Relaxed crystal structures

GeS2 (I-42d), relaxed in HSE06:
{"group": "I-42d", "cell": {"a": 11.052, "c": 19.089}, "sites": [["Ge", "16e", 0.091, 0.1268, 0.0633], ["S", "8d", 0.2083, 0.25, 0.125], ["S", "8c", 0, 0, 0.1368], ["S", "16e", 0.2348, 0.0386, -0.0004]]}

GeS2 (I41/a), relaxed in HSE06:
{"group": "I4_1/a", "origin": 1, "cell": {"a": 12.179, "c": 25.69}, "sites": [["Ge", "4a", 0, 0, 0], ["Ge", "16f", -0.0295, 0.1351, 0.1162], ["S", "16f", -0.1294, 0.0761, 0.049], ["S", "8e", 0, 0, 0.1723], ["S", "16f", -0.1197, 0.2695, 0.1563]]}

GeS2 (I-4), relaxed in HSE06:
{"group": "I-4", "cell": {"a": 12.441, "c": 18.27}, "sites": [["Ge", "2a", 0, 0, 0], ["Ge", "8g", -0.0738, 0.116, 0.1626], ["Ge", "8g", -0.0753, 0.3369, 0.2152], ["S", "8g", -0.1457, 0.0304, 0.0673], ["S", "4e", 0, 0, 0.2396], ["S", "8g", -0.1962, 0.2056, 0.227], ["S", "8g", 0.0282, 0.2574, 0.1317], ["S", "8g", 0.0098, 0.3519, 0.3225]]}

GeS2 (P-42c), relaxed in HSE06:
{"group": "P-42c", "cell": {"a": 11.106, "c": 9.488}, "sites": [["Ge", "2e", 0, 0, 0], ["Ge", "4g", 0.2353, 0, 0.25], ["Ge", "2b", 0.5, 0, 0.25], ["S", "8n", 0.1235, 0.1218, 0.118], ["S", "8n", 0.3676, 0.1114, 0.3687]]}

GeS2 (F222), relaxed in r2SCAN:
{"group": "F222", "cell": {"a": 21.954, "b": 23.604, "c": 9.429}, "sites": [["Ge", "4a", 0, 0, 0], ["Ge", "8e", 0.1339, 0, 0], ["Ge", "8i", 0.25, -0.0001, 0.25], ["Ge", "8i", 0.25, 0.1254, 0.25], ["Ge", "4c", 0.25, 0.25, 0.25], ["S", "16k", 0.0672, 0.0514, 0.1227], ["S", "16k", 0.1903, -0.0594, 0.1298], ["S", "16k", 0.3091, 0.0629, 0.1383], ["S", "16k", 0.3025, 0.1876, 0.3788]]}

GeS2 (F222), relaxed in HSE06:
{"group": "F222", "cell": {"a": 21.497, "b": 24.021, "c": 10.044}, "sites": [["Ge", "4a", 0, 0, 0], ["Ge", "8e", 0.1368, 0, 0], ["Ge", "8i", 0.25, 0.0042, 0.25], ["Ge", "8i", 0.25, 0.1274, 0.25], ["Ge", "4c", 0.25, 0.25, 0.25], ["S", "16k", 0.0685, 0.0516, 0.1118], ["S", "16k", 0.1937, -0.0554, 0.1303], ["S", "16k", 0.3098, 0.066, 0.1447], ["S", "16k", 0.3035, 0.1887, 0.3705]]}

GeS2 (C2), relaxed in HSE06:
{"group": "C2", "cell": {"a": 21.267, "b": 9.797, "c": 13.405, "beta": 122.97}, "sites": [["Ge", "2a", 0, 0, 0], ["Ge", "4c", 0.1344, 0.0202, -0.0091], ["Ge", "4c", 0.2271, 0.3246, 0.001], ["Ge", "4c", 0.1096, 0.4091, -0.2435], ["Ge", "2b", 0, 0.4416, 0.5], ["S", "4c", 0.0222, 0.1166, -0.1207], ["S", "4c", 0.1083, -0.1123, 0.0991], ["S", "4c", 0.2238, 0.1645, 0.1163], ["S", "4c", 0.1585, -0.0943, -0.1275], ["S", "4c", 0.2055, 0.2628, -0.1743], ["S", "4c", 0.1335, 0.476, -0.0678], ["S", "4c", 0.1035, 0.5584, -0.374], ["S", "4c", -0.0031, 0.3174, -0.3635]]}

GeS2 (C2), relaxed in HSE06:
{"group": "C2", "cell": {"a": 10.22, "b": 21.291, "c": 12.439, "beta": 105.8}, "sites": [["Ge", "2a", 0, 0, 0], ["Ge", "2a", 0, 0.1382, 0], ["Ge", "2a", 0, 0.862, 0], ["Ge", "4c", 0.2722, 0.2413, 0.0112], ["Ge", "4c", 0.3922, 0.2264, 0.2553], ["Ge", "2b", 0, 0.7205, 0.5], ["S", "4c", 0.142, 0.0692, 0.1058], ["S", "4c", 0.0753, -0.0691, -0.1038], ["S", "4c", 0.0954, 0.196, -0.108], ["S", "4c", 0.334, 0.3047, -0.1092], ["S", "4c", 0.235, 0.2921, 0.1567], ["S", "4c", 0.4249, 0.1736, 0.1107], ["S", "4c", 0.5674, 0.2747, 0.3715], ["S", "4c", 0.3342, 0.1671, 0.3825]]}

GeS2 (P1), relaxed in HSE06:
{"group": "P1", "cell": {"a": 8.731, "b": 14.48, "c": 9.894, "alpha": 74.43, "beta": 68.1, "gamma": 61.94}, "sites": [["Ge", "1a", 0, 0, 0], ["Ge", "1a", 0.2644, 0.0162, 0.1799], ["Ge", "1a", 0.3237, -0.1879, 0.4656], ["Ge", "1a", 0.3497, -0.0346, 0.6739], ["Ge", "1a", 0.6331, 0.0067, 0.0915], ["Ge", "1a", 0.3329, 0.1799, 0.6209], ["Ge", "1a", 0.3309, 0.3912, 0.5621], ["Ge", "1a", 0.3331, 0.6006, 0.5117], ["S", "1a", 0.0718, 0.1145, 0.0467], ["S", "1a", 0.108, -0.0489, 0.3832], ["S", "1a", 0.5179, -0.1465, 0.5043], ["S", "1a", 0.2409, -0.1261, 0.8738], ["S", "1a", 0.3657, 0.1228, 0.2083], ["S", "1a", 0.5326, -0.103, 0.0688], ["S", "1a", 0.8545, -0.0758, 0.1982], ["S", "1a", 0.7775, 0.0841, -0.1057], ["S", "1a", 0.5358, 0.025, 0.6877], ["S", "1a", 0.1409, 0.1211, 0.6144], ["S", "1a", 0.4526, 0.2648, 0.4179], ["S", "1a", 0.2047, 0.3078, 0.7633], ["S", "1a", 0.5153, 0.4436, 0.5954], ["S", "1a", 0.1523, 0.5474, 0.474], ["S", "1a", 0.4778, 0.6827, 0.3226], ["S", "1a", 0.1862, 0.7281, 0.6576]]}

GeS2 (I41), relaxed in HSE06:
{"group": "I4_1", "cell": {"a": 15.669, "c": 11.864}, "sites": [["Ge", "8b", -0.1623, 0.2791, 0], ["Ge", "8b", -0.0535, 0.4228, -0.0565], ["S", "8b", -0.1685, 0.2643, 0.188], ["S", "8b", -0.0229, 0.2847, -0.0389], ["S", "8b", -0.195, 0.4078, -0.0654], ["S", "4a", 0, 0, 0.834], ["S", "4a", 0, 0, 0.5526]]}

GeO2 (Pnma), relaxed in HSE06:
{"group": "Pnma", "cell": {"a": 18.039, "b": 2.861, "c": 4.473}, "sites": [["Ge", "4c", 0.0693, 0.25, 0.9647], ["Ge", "4c", 0.1893, 0.75, 0.4685], ["O", "4c", 0.0183, 0.75, 0.7851], ["O", "4c", 0.1151, 0.75, 0.1683], ["O", "4c", 0.142, 0.25, 0.6623], ["O", "4c", 0.2373, 0.25, 0.2803]]}
